Relaxed surfaces of SnMg2O4 (Fd-3m)

Miller indices refer to the conventional cell with roughly a = 8.6 Å. A slab's termination, or an adsorbate's site, needn't be the most stable one. Unless it was free, the lattice is the bulk crystal's, which may come from another functional.

A (110) slab (16 Mg, 32 O and 8 Sn atoms), relaxed in r2SCAN:
56
Lattice="6.0616 0 0 0 8.5724 0 0 0 26.6267" pbc="T T F"
O 3.411 0.183 7.43
Mg 4.47 1.951 7.441
O 4.843 3.775 7.638
O 6.026 0.782 7.902
Sn 1.823 0.713 8.566
O 0.233 6.568 8.688
Sn 4.703 7.702 8.675
O 2.932 2.343 8.836
Mg 3.277 4.369 8.788
Mg 5.976 4.665 8.852
O 3.272 6.348 8.906
O 1.53 4.419 10.036
Mg 1.667 6.504 10.166
O 4.629 4.238 10.317
O 4.542 0.227 10.352
Mg 4.381 2.246 10.408
O 1.597 8.533 10.351
Mg 0.025 0.075 11.719
O 5.966 2.152 11.724
Sn 1.484 3.323 11.702
O 0.12 6.571 11.738
Mg 3.054 0.052 11.803
Sn 4.562 5.475 11.848
O 2.94 6.558 11.802
O 3.065 2.161 11.863
O 1.507 0.007 13.161
O 4.581 0.136 13.235
Mg 4.565 2.22 13.325
O 1.491 4.423 13.345
Mg 1.508 6.506 13.255
O 4.566 4.293 13.419
Sn 1.51 1.189 14.732
O 3.008 6.448 14.717
O 3.133 2.272 14.779
O 5.952 2.285 14.842
Mg 3.019 4.339 14.777
Mg 6.048 4.361 14.861
O 0.107 6.438 14.856
Sn 4.588 7.61 14.878
O 4.475 4.247 16.229
O 1.53 4.513 16.228
Mg 1.692 6.533 16.172
O 1.444 8.524 16.263
Mg 4.406 2.218 16.415
O 4.543 0.133 16.544
Mg 0.096 0.379 17.728
O 2.8 2.062 17.675
O 3.14 6.629 17.744
Mg 2.796 0.083 17.792
O 5.84 2.282 17.892
Sn 1.369 3.416 17.905
Sn 4.249 4.999 18.014
O 0.046 5.068 18.678
O 1.23 8.061 18.942
Mg 1.603 6.237 19.139
O 2.661 4.47 19.151
